Relaxed structures from a DFT study of these cases:
- a single Ir adatom on Cu(100)
- a 2-atom Ir cluster on Cu(100)
- a 3-atom Ir cluster on Cu(100)
- a 4-atom Ir cluster on Cu(100)
- a 5-atom Ir cluster on Cu(100)
- a 6-atom Ir cluster on Cu(100)

They can include metastable forms and reference structures, such as a clean host or a free molecule. Learned potentials proposed many of the starting structures, and made any amorphous part.

A slab (Cu80Ir4, net moment 2.3 μB), relaxed in RPBE with the first 32 atoms held:
84
Lattice="10.3891 0 0 0 10.3891 0 0 0 26.409" pbc="T T F"
Cu 0 0 2.063
Cu 2.598 0 2.063
Cu 5.194 0 2.063
Cu 7.792 0 2.063
Cu 0 2.598 2.063
Cu 2.598 2.598 2.063
Cu 5.194 2.598 2.063
Cu 7.792 2.598 2.063
Cu 0 5.194 2.063
Cu 2.598 5.194 2.063
Cu 5.194 5.194 2.063
Cu 7.792 5.194 2.063
Cu 0 7.792 2.063
Cu 2.598 7.792 2.063
Cu 5.194 7.792 2.063
Cu 7.792 7.792 2.063
Cu 1.299 1.299 3.9
Cu 3.896 1.299 3.9
Cu 6.493 1.299 3.9
Cu 9.091 1.299 3.9
Cu 1.299 3.896 3.9
Cu 3.896 3.896 3.9
Cu 6.493 3.896 3.9
Cu 9.091 3.896 3.9
Cu 1.299 6.493 3.9
Cu 3.896 6.493 3.9
Cu 6.493 6.493 3.9
Cu 9.091 6.493 3.9
Cu 1.299 9.091 3.9
Cu 3.896 9.091 3.9
Cu 6.493 9.091 3.9
Cu 9.091 9.091 3.9
Cu 2.594 0.004 5.736
Cu 5.193 0.002 5.737
Cu 0.005 2.594 5.736
Cu 2.602 2.602 5.743
Cu 7.797 2.591 5.738
Cu 0.002 5.193 5.737
Cu 7.796 5.186 5.731
Cu 2.591 7.796 5.737
Cu 5.186 7.796 5.731
Cu 7.796 7.796 5.72
Cu 10.388 7.799 5.732
Cu 7.799 10.388 5.733
Cu 10.387 10.387 5.724
Cu 5.192 2.599 5.751
Cu 2.599 5.191 5.751
Cu 5.188 5.187 5.761
Cu 6.514 6.514 7.527
Cu 1.302 1.302 7.575
Cu 3.892 1.303 7.58
Cu 6.511 1.294 7.576
Cu 9.097 1.295 7.574
Cu 1.303 3.892 7.579
Cu 3.893 3.892 7.624
Cu 6.513 3.873 7.58
Cu 9.088 3.879 7.58
Cu 1.293 6.51 7.575
Cu 3.873 6.513 7.58
Cu 9.084 6.489 7.562
Cu 1.294 9.097 7.572
Cu 3.879 9.088 7.578
Cu 6.489 9.084 7.562
Cu 9.089 9.089 7.576
Cu 0.002 0.003 9.346
Cu 10.35 5.199 9.346
Cu 5.297 5.298 9.264
Cu 7.79 7.789 9.342
Cu 5.199 10.35 9.345
Cu 2.594 0.009 9.36
Cu 5.222 2.441 9.403
Cu 0.014 2.595 9.364
Cu 2.558 2.556 9.447
Cu 2.44 5.221 9.402
Cu 7.864 5.202 9.403
Cu 10.368 7.792 9.352
Cu 5.201 7.864 9.403
Cu 7.792 10.367 9.351
Cu 7.863 2.535 9.46
Cu 2.534 7.861 9.458
Ir 3.954 3.955 11.003
Ir 6.487 3.946 11.056
Ir 3.942 6.488 11.055
Ir 5.304 5.307 12.706

A slab (Cu80Ir4, net moment 1.2 μB), relaxed in PBEsol with the first 32 atoms held:
84
Lattice="10.08 0 0 0 10.08 0 0 0 25.623" pbc="T T F"
Cu 0 0 2.002
Cu 2.52 0 2.002
Cu 5.04 0 2.002
Cu 7.56 0 2.002
Cu 0 2.52 2.002
Cu 2.52 2.52 2.002
Cu 5.04 2.52 2.002
Cu 7.56 2.52 2.002
Cu 0 5.04 2.002
Cu 2.52 5.04 2.002
Cu 5.04 5.04 2.002
Cu 7.56 5.04 2.002
Cu 0 7.56 2.002
Cu 2.52 7.56 2.002
Cu 5.04 7.56 2.002
Cu 7.56 7.56 2.002
Cu 1.26 1.26 3.783
Cu 3.78 1.26 3.783
Cu 6.3 1.26 3.783
Cu 8.82 1.26 3.783
Cu 1.26 3.78 3.783
Cu 3.78 3.78 3.783
Cu 6.3 3.78 3.783
Cu 8.82 3.78 3.783
Cu 1.26 6.3 3.783
Cu 3.78 6.3 3.783
Cu 6.3 6.3 3.783
Cu 8.82 6.3 3.783
Cu 1.26 8.82 3.783
Cu 3.78 8.82 3.783
Cu 6.3 8.82 3.783
Cu 8.82 8.82 3.783
Cu 2.518 0.003 5.565
Cu 5.04 0.002 5.567
Cu 7.569 0 5.562
Cu 0.003 2.518 5.566
Cu 2.526 2.525 5.572
Cu 5.038 2.523 5.582
Cu 7.564 2.515 5.569
Cu 0 5.038 5.567
Cu 2.523 5.037 5.581
Cu 5.033 5.032 5.594
Cu 7.561 5.031 5.564
Cu 2.515 7.564 5.567
Cu 5.032 7.562 5.563
Cu 7.564 7.563 5.551
Cu 10.079 7.569 5.561
Cu 10.078 10.078 5.553
Cu 1.26 1.259 7.345
Cu 1.249 6.32 7.347
Cu 6.32 6.32 7.308
Cu 8.817 6.299 7.336
Cu 1.255 8.829 7.347
Cu 6.301 8.818 7.335
Cu 3.777 1.259 7.35
Cu 6.322 1.252 7.351
Cu 8.83 1.257 7.351
Cu 1.259 3.775 7.351
Cu 3.774 3.774 7.404
Cu 6.323 3.752 7.366
Cu 8.817 3.763 7.361
Cu 3.752 6.323 7.362
Cu 3.765 8.817 7.357
Cu 8.821 8.821 7.353
Cu 5.132 5.135 8.992
Cu 0.006 0.004 9.076
Cu 2.523 0.01 9.094
Cu 5.066 2.361 9.12
Cu 0.016 2.522 9.098
Cu 10.04 5.046 9.081
Cu 2.359 5.069 9.116
Cu 7.633 5.061 9.126
Cu 5.061 7.634 9.122
Cu 7.561 7.561 9.07
Cu 10.057 7.561 9.082
Cu 5.048 10.04 9.079
Cu 7.562 10.058 9.083
Cu 7.64 2.448 9.189
Cu 2.469 2.465 9.153
Cu 2.446 7.64 9.18
Ir 3.808 3.817 10.696
Ir 6.303 3.826 10.738
Ir 3.82 6.311 10.736
Ir 5.137 5.145 12.375

A slab (Cu80Ir5, net moment 3.1 μB), relaxed in r2SCAN+rVV10 with the first 32 atoms held:
85
Lattice="10.0709 0 0 0 10.0709 0 0 0 25.6" pbc="T T F"
Cu 0 0 2
Cu 2.518 0 2
Cu 5.035 0 2
Cu 7.553 0 2
Cu 0 2.518 2
Cu 2.518 2.518 2
Cu 5.035 2.518 2
Cu 7.553 2.518 2
Cu 0 5.035 2
Cu 2.518 5.035 2
Cu 5.035 5.035 2
Cu 7.553 5.035 2
Cu 0 7.553 2
Cu 2.518 7.553 2
Cu 5.035 7.553 2
Cu 7.553 7.553 2
Cu 1.259 1.259 3.78
Cu 3.777 1.259 3.78
Cu 6.294 1.259 3.78
Cu 8.812 1.259 3.78
Cu 1.259 3.777 3.78
Cu 3.777 3.777 3.78
Cu 6.294 3.777 3.78
Cu 8.812 3.777 3.78
Cu 1.259 6.294 3.78
Cu 3.777 6.294 3.78
Cu 6.294 6.294 3.78
Cu 8.812 6.294 3.78
Cu 1.259 8.812 3.78
Cu 3.777 8.812 3.78
Cu 6.294 8.812 3.78
Cu 8.812 8.812 3.78
Cu 2.51 0.013 5.556
Cu 5.043 0.013 5.552
Cu 7.562 0.003 5.562
Cu 10.056 0.007 5.563
Cu 2.513 2.524 5.561
Cu 5.041 2.52 5.56
Cu 7.562 2.517 5.575
Cu 10.062 2.52 5.572
Cu 2.515 5.028 5.561
Cu 5.046 5.029 5.563
Cu 7.563 5.028 5.574
Cu 10.061 5.028 5.568
Cu 7.563 7.547 5.567
Cu 10.054 7.547 5.566
Cu 2.513 7.55 5.567
Cu 5.047 7.551 5.562
Cu 3.769 1.264 7.332
Cu 3.785 3.783 7.345
Cu 1.235 6.278 7.316
Cu 3.796 6.278 7.32
Cu 6.312 6.282 7.34
Cu 1.228 8.834 7.305
Cu 3.788 8.838 7.295
Cu 6.312 8.829 7.319
Cu 8.819 1.242 7.379
Cu 1.242 1.26 7.353
Cu 6.294 1.254 7.354
Cu 1.25 3.782 7.356
Cu 6.309 3.774 7.359
Cu 8.819 3.79 7.399
Cu 8.807 6.278 7.396
Cu 8.809 8.796 7.378
Cu 2.494 7.573 8.921
Cu 5.118 7.638 9.027
Cu 5.032 0.05 9.142
Cu 2.5 0.097 9.103
Cu 0.008 2.51 9.107
Cu 2.522 2.53 9.076
Cu 5.028 2.49 9.079
Cu 7.554 2.495 9.094
Cu 5.047 4.936 9.135
Cu 2.517 4.963 9.128
Cu 7.536 10.063 9.102
Cu 0.016 5.017 9.214
Cu 7.572 4.998 9.199
Cu 9.997 7.536 9.16
Cu 7.565 7.566 9.181
Cu 10.042 10.069 9.189
Ir 3.804 6.398 10.785
Ir 1.357 6.349 10.932
Ir 6.237 6.28 10.854
Ir 1.308 8.785 10.894
Ir 3.729 8.837 10.851

A slab (Cu80Ir5, net moment 3.3 μB), relaxed in r2SCAN+rVV10 with the first 32 atoms held:
85
Lattice="10.0709 0 0 0 10.0709 0 0 0 25.6" pbc="T T F"
Cu 0 0 2
Cu 2.518 0 2
Cu 5.035 0 2
Cu 7.553 0 2
Cu 0 2.518 2
Cu 2.518 2.518 2
Cu 5.035 2.518 2
Cu 7.553 2.518 2
Cu 0 5.035 2
Cu 2.518 5.035 2
Cu 5.035 5.035 2
Cu 7.553 5.035 2
Cu 0 7.553 2
Cu 2.518 7.553 2
Cu 5.035 7.553 2
Cu 7.553 7.553 2
Cu 1.259 1.259 3.78
Cu 3.777 1.259 3.78
Cu 6.294 1.259 3.78
Cu 8.812 1.259 3.78
Cu 1.259 3.777 3.78
Cu 3.777 3.777 3.78
Cu 6.294 3.777 3.78
Cu 8.812 3.777 3.78
Cu 1.259 6.294 3.78
Cu 3.777 6.294 3.78
Cu 6.294 6.294 3.78
Cu 8.812 6.294 3.78
Cu 1.259 8.812 3.78
Cu 3.777 8.812 3.78
Cu 6.294 8.812 3.78
Cu 8.812 8.812 3.78
Cu 0 0.007 5.562
Cu 2.511 0.007 5.56
Cu 5.035 0.005 5.569
Cu 7.56 0.007 5.56
Cu 0 2.518 5.551
Cu 2.511 2.518 5.562
Cu 5.036 2.518 5.562
Cu 7.56 2.518 5.562
Cu 0 5.029 5.563
Cu 2.511 5.029 5.56
Cu 5.036 5.031 5.569
Cu 7.56 5.029 5.56
Cu 0 7.553 5.562
Cu 2.513 7.553 5.568
Cu 5.035 7.553 5.594
Cu 7.558 7.553 5.569
Cu 3.765 1.262 7.347
Cu 6.306 1.262 7.347
Cu 3.765 3.774 7.348
Cu 6.306 3.774 7.348
Cu 1.256 6.283 7.347
Cu 3.749 6.267 7.339
Cu 6.322 6.267 7.339
Cu 8.815 6.283 7.347
Cu 1.256 8.824 7.347
Cu 3.749 8.84 7.339
Cu 6.322 8.84 7.339
Cu 8.815 8.824 7.347
Cu 1.256 1.262 7.353
Cu 8.815 1.262 7.353
Cu 1.256 3.773 7.354
Cu 8.815 3.773 7.353
Cu 5.035 7.553 8.921
Cu 5.035 0.116 9.111
Cu 0 2.518 9.082
Cu 2.52 2.518 9.096
Cu 5.036 2.518 9.08
Cu 7.552 2.518 9.096
Cu 5.035 4.92 9.111
Cu 0 5.037 9.096
Cu 0 7.553 9.08
Cu 2.402 7.553 9.111
Cu 7.669 7.553 9.111
Cu 0 10.069 9.096
Cu 2.47 0.048 9.166
Cu 7.601 0.048 9.166
Cu 2.47 4.988 9.167
Cu 7.601 4.988 9.166
Ir 3.788 6.306 10.808
Ir 6.283 6.306 10.808
Ir 3.788 8.801 10.808
Ir 6.283 8.801 10.808
Ir 5.036 7.553 12.628

A slab (Cu80Ir5, net moment 1.6 μB), relaxed in RPBE with the first 32 atoms held:
85
Lattice="10.3891 0 0 0 10.3891 0 0 0 26.409" pbc="T T F"
Cu 0 0 2.063
Cu 2.598 0 2.063
Cu 5.194 0 2.063
Cu 7.792 0 2.063
Cu 0 2.598 2.063
Cu 2.598 2.598 2.063
Cu 5.194 2.598 2.063
Cu 7.792 2.598 2.063
Cu 0 5.194 2.063
Cu 2.598 5.194 2.063
Cu 5.194 5.194 2.063
Cu 7.792 5.194 2.063
Cu 0 7.792 2.063
Cu 2.598 7.792 2.063
Cu 5.194 7.792 2.063
Cu 7.792 7.792 2.063
Cu 1.299 1.299 3.9
Cu 3.896 1.299 3.9
Cu 6.493 1.299 3.9
Cu 9.091 1.299 3.9
Cu 1.299 3.896 3.9
Cu 3.896 3.896 3.9
Cu 6.493 3.896 3.9
Cu 9.091 3.896 3.9
Cu 1.299 6.493 3.9
Cu 3.896 6.493 3.9
Cu 6.493 6.493 3.9
Cu 9.091 6.493 3.9
Cu 1.299 9.091 3.9
Cu 3.896 9.091 3.9
Cu 6.493 9.091 3.9
Cu 9.091 9.091 3.9
Cu 2.591 0.016 5.727
Cu 5.208 0.013 5.723
Cu 7.806 0.003 5.737
Cu 10.373 0.012 5.737
Cu 2.59 2.605 5.734
Cu 5.199 2.596 5.733
Cu 10.378 2.603 5.749
Cu 2.59 5.185 5.73
Cu 5.203 5.182 5.733
Cu 7.802 5.185 5.748
Cu 10.373 5.19 5.742
Cu 2.592 7.79 5.736
Cu 5.211 7.787 5.732
Cu 7.807 7.787 5.742
Cu 10.369 7.79 5.738
Cu 7.802 2.597 5.751
Cu 1.268 6.484 7.533
Cu 3.913 6.47 7.53
Cu 1.27 9.12 7.52
Cu 3.916 9.115 7.505
Cu 6.52 9.102 7.545
Cu 1.282 1.302 7.584
Cu 3.889 1.299 7.556
Cu 6.495 1.285 7.581
Cu 9.104 1.281 7.612
Cu 1.283 3.913 7.586
Cu 3.897 3.902 7.575
Cu 6.5 3.89 7.587
Cu 9.088 3.927 7.637
Cu 6.509 6.472 7.555
Cu 9.085 6.484 7.639
Cu 9.096 9.071 7.62
Cu 2.578 7.816 9.166
Cu 2.587 2.608 9.343
Cu 5.179 2.554 9.344
Cu 5.278 7.87 9.284
Cu 5.203 0.035 9.424
Cu 2.597 0.098 9.379
Cu 7.784 2.574 9.362
Cu 10.383 2.613 9.372
Cu 2.591 5.129 9.41
Cu 5.192 5.077 9.419
Cu 7.793 10.376 9.371
Cu 0.001 0.006 9.49
Cu 0.022 5.207 9.514
Cu 7.787 5.161 9.5
Cu 7.789 7.78 9.47
Cu 10.322 7.791 9.458
Ir 3.916 6.62 11.067
Ir 3.841 9.088 11.131
Ir 6.37 6.476 11.16
Ir 1.448 6.581 11.244
Ir 1.397 9.044 11.195

A slab (Cu80Ir5), relaxed in PBEsol with the first 32 atoms held:
85
Lattice="10.08 0 0 0 10.08 0 0 0 25.623" pbc="T T F"
Cu 0 0 2.002
Cu 2.52 0 2.002
Cu 5.04 0 2.002
Cu 7.56 0 2.002
Cu 0 2.52 2.002
Cu 2.52 2.52 2.002
Cu 5.04 2.52 2.002
Cu 7.56 2.52 2.002
Cu 0 5.04 2.002
Cu 2.52 5.04 2.002
Cu 5.04 5.04 2.002
Cu 7.56 5.04 2.002
Cu 0 7.56 2.002
Cu 2.52 7.56 2.002
Cu 5.04 7.56 2.002
Cu 7.56 7.56 2.002
Cu 1.26 1.26 3.783
Cu 3.78 1.26 3.783
Cu 6.3 1.26 3.783
Cu 8.82 1.26 3.783
Cu 1.26 3.78 3.783
Cu 3.78 3.78 3.783
Cu 6.3 3.78 3.783
Cu 8.82 3.78 3.783
Cu 1.26 6.3 3.783
Cu 3.78 6.3 3.783
Cu 6.3 6.3 3.783
Cu 8.82 6.3 3.783
Cu 1.26 8.82 3.783
Cu 3.78 8.82 3.783
Cu 6.3 8.82 3.783
Cu 8.82 8.82 3.783
Cu 2.516 0.013 5.559
Cu 5.052 0.01 5.555
Cu 7.57 0.002 5.566
Cu 10.065 0.01 5.564
Cu 2.515 2.526 5.563
Cu 5.046 2.52 5.564
Cu 7.567 2.52 5.577
Cu 10.07 2.524 5.574
Cu 2.515 5.033 5.561
Cu 5.05 5.031 5.565
Cu 7.567 5.031 5.577
Cu 10.065 5.035 5.569
Cu 2.517 7.558 5.571
Cu 5.054 7.555 5.566
Cu 7.57 7.554 5.57
Cu 10.062 7.557 5.569
Cu 3.779 1.261 7.333
Cu 3.783 3.783 7.346
Cu 1.231 6.284 7.311
Cu 3.8 6.277 7.32
Cu 6.318 6.282 7.347
Cu 3.801 8.845 7.296
Cu 6.325 8.829 7.329
Cu 1.231 8.852 7.301
Cu 6.305 1.249 7.357
Cu 1.243 1.268 7.352
Cu 8.829 1.25 7.38
Cu 1.243 3.789 7.355
Cu 6.311 3.773 7.364
Cu 8.819 3.797 7.401
Cu 8.808 6.288 7.399
Cu 8.817 8.808 7.381
Cu 2.498 7.58 8.906
Cu 5.124 7.634 9.028
Cu 5.047 0.041 9.149
Cu 2.509 0.095 9.097
Cu 0.008 2.536 9.109
Cu 2.524 2.526 9.07
Cu 5.036 2.483 9.078
Cu 7.561 2.495 9.095
Cu 5.034 4.926 9.137
Cu 2.497 4.968 9.127
Cu 10.022 7.562 9.141
Cu 7.554 10.066 9.103
Cu 10.06 0.021 9.191
Cu 7.561 4.998 9.213
Cu 10.074 5.04 9.215
Cu 7.583 7.554 9.205
Ir 3.781 6.391 10.771
Ir 3.726 8.826 10.825
Ir 6.205 6.278 10.852
Ir 1.348 6.365 10.911
Ir 1.316 8.794 10.863

A slab (Cu80Ir5, net moment 1.7 μB), relaxed in RPBE with the first 32 atoms held:
85
Lattice="10.3891 0 0 0 10.3891 0 0 0 26.409" pbc="T T F"
Cu 0 0 2.063
Cu 2.598 0 2.063
Cu 5.194 0 2.063
Cu 7.792 0 2.063
Cu 0 2.598 2.063
Cu 2.598 2.598 2.063
Cu 5.194 2.598 2.063
Cu 7.792 2.598 2.063
Cu 0 5.194 2.063
Cu 2.598 5.194 2.063
Cu 5.194 5.194 2.063
Cu 7.792 5.194 2.063
Cu 0 7.792 2.063
Cu 2.598 7.792 2.063
Cu 5.194 7.792 2.063
Cu 7.792 7.792 2.063
Cu 1.299 1.299 3.9
Cu 3.896 1.299 3.9
Cu 6.493 1.299 3.9
Cu 9.091 1.299 3.9
Cu 1.299 3.896 3.9
Cu 3.896 3.896 3.9
Cu 6.493 3.896 3.9
Cu 9.091 3.896 3.9
Cu 1.299 6.493 3.9
Cu 3.896 6.493 3.9
Cu 6.493 6.493 3.9
Cu 9.091 6.493 3.9
Cu 1.299 9.091 3.9
Cu 3.896 9.091 3.9
Cu 6.493 9.091 3.9
Cu 9.091 9.091 3.9
Cu 0 0.009 5.735
Cu 2.588 0.009 5.73
Cu 5.195 0.009 5.738
Cu 7.801 0.009 5.73
Cu 0 2.598 5.728
Cu 2.589 2.598 5.735
Cu 5.195 2.598 5.734
Cu 7.801 2.598 5.735
Cu 0 5.186 5.735
Cu 2.588 5.186 5.73
Cu 5.195 5.186 5.738
Cu 7.801 5.186 5.73
Cu 0 7.792 5.734
Cu 2.589 7.792 5.738
Cu 7.8 7.792 5.738
Cu 5.195 7.792 5.763
Cu 1.299 1.298 7.585
Cu 3.882 1.298 7.573
Cu 6.507 1.298 7.573
Cu 9.09 1.298 7.585
Cu 1.299 3.897 7.585
Cu 3.882 3.897 7.573
Cu 6.507 3.897 7.573
Cu 9.09 3.897 7.585
Cu 1.3 6.48 7.573
Cu 3.865 6.463 7.551
Cu 6.524 6.462 7.551
Cu 9.09 6.48 7.573
Cu 1.3 9.104 7.572
Cu 3.865 9.121 7.551
Cu 6.524 9.121 7.551
Cu 9.09 9.104 7.572
Cu 5.195 7.792 9.157
Cu 5.195 2.597 9.335
Cu 0 7.792 9.335
Cu 0 -0.001 9.362
Cu 5.195 0.118 9.385
Cu 0 2.597 9.35
Cu 2.598 2.597 9.362
Cu 7.791 2.597 9.362
Cu 5.195 5.077 9.385
Cu 0 5.196 9.362
Cu 2.479 7.792 9.385
Cu 7.91 7.792 9.385
Cu 2.561 0.036 9.468
Cu 7.828 0.036 9.469
Cu 2.561 5.159 9.469
Cu 7.828 5.159 9.469
Ir 3.938 6.536 11.096
Ir 6.451 6.536 11.096
Ir 3.938 9.048 11.096
Ir 6.451 9.048 11.096
Ir 5.194 7.792 12.949

A slab (Cu80Ir5), relaxed in PBEsol with the first 32 atoms held:
85
Lattice="10.08 0 0 0 10.08 0 0 0 25.623" pbc="T T F"
Cu 0 0 2.002
Cu 2.52 0 2.002
Cu 5.04 0 2.002
Cu 7.56 0 2.002
Cu 0 2.52 2.002
Cu 2.52 2.52 2.002
Cu 5.04 2.52 2.002
Cu 7.56 2.52 2.002
Cu 0 5.04 2.002
Cu 2.52 5.04 2.002
Cu 5.04 5.04 2.002
Cu 7.56 5.04 2.002
Cu 0 7.56 2.002
Cu 2.52 7.56 2.002
Cu 5.04 7.56 2.002
Cu 7.56 7.56 2.002
Cu 1.26 1.26 3.783
Cu 3.78 1.26 3.783
Cu 6.3 1.26 3.783
Cu 8.82 1.26 3.783
Cu 1.26 3.78 3.783
Cu 3.78 3.78 3.783
Cu 6.3 3.78 3.783
Cu 8.82 3.78 3.783
Cu 1.26 6.3 3.783
Cu 3.78 6.3 3.783
Cu 6.3 6.3 3.783
Cu 8.82 6.3 3.783
Cu 1.26 8.82 3.783
Cu 3.78 8.82 3.783
Cu 6.3 8.82 3.783
Cu 8.82 8.82 3.783
Cu 0 0.008 5.565
Cu 2.512 0.008 5.561
Cu 5.04 0.006 5.571
Cu 7.568 0.008 5.561
Cu 0 2.52 5.556
Cu 2.512 2.52 5.565
Cu 5.04 2.52 5.566
Cu 7.568 2.52 5.565
Cu 0 5.032 5.565
Cu 2.512 5.032 5.561
Cu 5.04 5.034 5.571
Cu 7.568 5.032 5.561
Cu 0 7.56 5.566
Cu 2.514 7.56 5.571
Cu 5.04 7.56 5.597
Cu 7.566 7.56 5.571
Cu 3.765 1.263 7.349
Cu 6.315 1.263 7.349
Cu 3.765 3.777 7.349
Cu 6.315 3.777 7.349
Cu 1.257 6.285 7.349
Cu 3.748 6.268 7.337
Cu 6.332 6.268 7.337
Cu 8.823 6.285 7.349
Cu 1.257 8.835 7.349
Cu 8.823 8.835 7.349
Cu 3.748 8.852 7.337
Cu 6.332 8.852 7.337
Cu 1.258 1.263 7.361
Cu 8.822 1.263 7.361
Cu 1.258 3.778 7.361
Cu 8.823 3.778 7.361
Cu 5.04 7.56 8.899
Cu 5.04 0.115 9.104
Cu 0 2.52 9.086
Cu 2.522 2.52 9.099
Cu 5.04 2.52 9.076
Cu 7.558 2.52 9.099
Cu 5.04 4.926 9.104
Cu 0 5.042 9.099
Cu 0 7.56 9.076
Cu 2.406 7.56 9.104
Cu 7.675 7.56 9.104
Cu 0 10.078 9.098
Cu 2.474 0.046 9.186
Cu 7.606 0.046 9.186
Cu 2.474 4.994 9.186
Cu 7.606 4.995 9.186
Ir 3.806 6.326 10.794
Ir 6.274 6.326 10.794
Ir 3.806 8.794 10.794
Ir 6.274 8.794 10.794
Ir 5.04 7.56 12.623

A slab (Cu80Ir6, net moment 2.3 μB), relaxed in r2SCAN+rVV10 with the first 32 atoms held:
86
Lattice="10.0709 0 0 0 10.0709 0 0 0 25.6" pbc="T T F"
Cu 0 0 2
Cu 2.518 0 2
Cu 5.035 0 2
Cu 7.553 0 2
Cu 0 2.518 2
Cu 2.518 2.518 2
Cu 5.035 2.518 2
Cu 7.553 2.518 2
Cu 0 5.035 2
Cu 2.518 5.035 2
Cu 5.035 5.035 2
Cu 7.553 5.035 2
Cu 0 7.553 2
Cu 2.518 7.553 2
Cu 5.035 7.553 2
Cu 7.553 7.553 2
Cu 1.259 1.259 3.78
Cu 3.777 1.259 3.78
Cu 6.294 1.259 3.78
Cu 8.812 1.259 3.78
Cu 1.259 3.777 3.78
Cu 3.777 3.777 3.78
Cu 6.294 3.777 3.78
Cu 8.812 3.777 3.78
Cu 1.259 6.294 3.78
Cu 3.777 6.294 3.78
Cu 6.294 6.294 3.78
Cu 8.812 6.294 3.78
Cu 1.259 8.812 3.78
Cu 3.777 8.812 3.78
Cu 6.294 8.812 3.78
Cu 8.812 8.812 3.78
Cu 0.008 0 5.562
Cu 2.53 0 5.581
Cu 5.023 0 5.581
Cu 7.545 0 5.562
Cu 0.01 2.504 5.556
Cu 2.533 2.507 5.567
Cu 5.021 2.507 5.567
Cu 7.543 2.504 5.556
Cu 0.01 5.035 5.561
Cu 2.535 5.035 5.565
Cu 5.018 5.036 5.565
Cu 7.543 5.036 5.561
Cu 0.01 7.567 5.556
Cu 2.533 7.564 5.567
Cu 5.021 7.564 5.567
Cu 7.544 7.567 5.556
Cu 8.812 1.258 7.337
Cu 8.812 3.748 7.291
Cu 1.289 3.755 7.307
Cu 6.264 3.756 7.307
Cu 1.289 6.315 7.307
Cu 6.264 6.316 7.307
Cu 8.812 6.323 7.291
Cu 8.812 8.813 7.337
Cu 1.278 1.262 7.362
Cu 3.776 1.281 7.411
Cu 6.275 1.262 7.362
Cu 3.776 3.773 7.393
Cu 3.777 6.298 7.393
Cu 1.278 8.809 7.361
Cu 3.777 8.79 7.411
Cu 6.276 8.81 7.362
Cu 0.04 5.035 8.93
Cu 7.513 5.036 8.93
Cu 2.515 -0.001 9.117
Cu 5.038 0.001 9.117
Cu 7.556 0 9.073
Cu 10.069 0 9.073
Cu 0.013 2.44 9.118
Cu 7.539 2.44 9.118
Cu 0.014 7.631 9.118
Cu 7.54 7.631 9.118
Cu 2.518 2.515 9.219
Cu 5.034 2.517 9.219
Cu 2.561 5.035 9.164
Cu 4.992 5.036 9.164
Cu 2.519 7.554 9.219
Cu 5.035 7.556 9.219
Ir 8.812 3.806 10.794
Ir 8.812 6.265 10.794
Ir 1.181 3.813 10.948
Ir 6.372 3.814 10.948
Ir 1.182 6.257 10.948
Ir 6.372 6.258 10.948

A slab (Cu80Ir6, net moment 3.1 μB), relaxed in r2SCAN+rVV10 with the first 32 atoms held:
86
Lattice="10.0709 0 0 0 10.0709 0 0 0 25.6" pbc="T T F"
Cu 0 0 2
Cu 2.518 0 2
Cu 5.035 0 2
Cu 7.553 0 2
Cu 0 2.518 2
Cu 2.518 2.518 2
Cu 5.035 2.518 2
Cu 7.553 2.518 2
Cu 0 5.035 2
Cu 2.518 5.035 2
Cu 5.035 5.035 2
Cu 7.553 5.035 2
Cu 0 7.553 2
Cu 2.518 7.553 2
Cu 5.035 7.553 2
Cu 7.553 7.553 2
Cu 1.259 1.259 3.78
Cu 3.777 1.259 3.78
Cu 6.294 1.259 3.78
Cu 8.812 1.259 3.78
Cu 1.259 3.777 3.78
Cu 3.777 3.777 3.78
Cu 6.294 3.777 3.78
Cu 8.812 3.777 3.78
Cu 1.259 6.294 3.78
Cu 3.777 6.294 3.78
Cu 6.294 6.294 3.78
Cu 8.812 6.294 3.78
Cu 1.259 8.812 3.78
Cu 3.777 8.812 3.78
Cu 6.294 8.812 3.78
Cu 8.812 8.812 3.78
Cu -0.001 0.008 5.572
Cu 2.505 0.006 5.57
Cu 5.032 0 5.57
Cu 7.566 0 5.564
Cu 2.506 2.522 5.57
Cu 5.031 2.521 5.56
Cu 7.56 2.525 5.561
Cu 10.067 2.525 5.575
Cu 2.511 5.034 5.565
Cu 5.041 5.03 5.555
Cu 7.56 5.038 5.554
Cu 10.069 5.038 5.576
Cu 2.513 7.545 5.556
Cu 5.038 7.539 5.559
Cu 7.568 7.543 5.561
Cu -0.001 7.553 5.562
Cu 3.755 1.275 7.337
Cu 6.308 1.273 7.309
Cu 3.776 3.775 7.338
Cu 6.3 3.769 7.346
Cu 3.785 6.284 7.338
Cu 6.317 6.282 7.339
Cu 1.253 8.802 7.341
Cu 3.764 8.783 7.313
Cu 6.316 8.782 7.305
Cu 1.243 1.278 7.376
Cu 8.805 1.277 7.371
Cu 1.248 3.781 7.373
Cu 8.791 3.782 7.362
Cu 1.269 6.307 7.362
Cu 8.815 6.305 7.372
Cu 8.817 8.819 7.36
Cu 5.046 10.049 8.937
Cu 7.605 -0.001 9.115
Cu 5.042 2.592 9.137
Cu 5.034 5.016 9.078
Cu 7.55 5.031 9.099
Cu 2.523 5.063 9.092
Cu 10.069 5.062 9.099
Cu 5.075 7.431 9.109
Cu 0.022 7.563 9.098
Cu 2.459 9.99 9.064
Cu 10.024 10.067 9.148
Cu 7.535 2.534 9.195
Cu 2.533 2.633 9.151
Cu 9.996 2.596 9.155
Cu 2.544 7.497 9.169
Cu 7.598 7.533 9.172
Ir 1.227 1.292 10.795
Ir 3.803 1.187 10.855
Ir 6.24 1.197 10.901
Ir 3.853 8.764 10.89
Ir 6.278 8.815 10.868
Ir 2.272 9.848 12.326
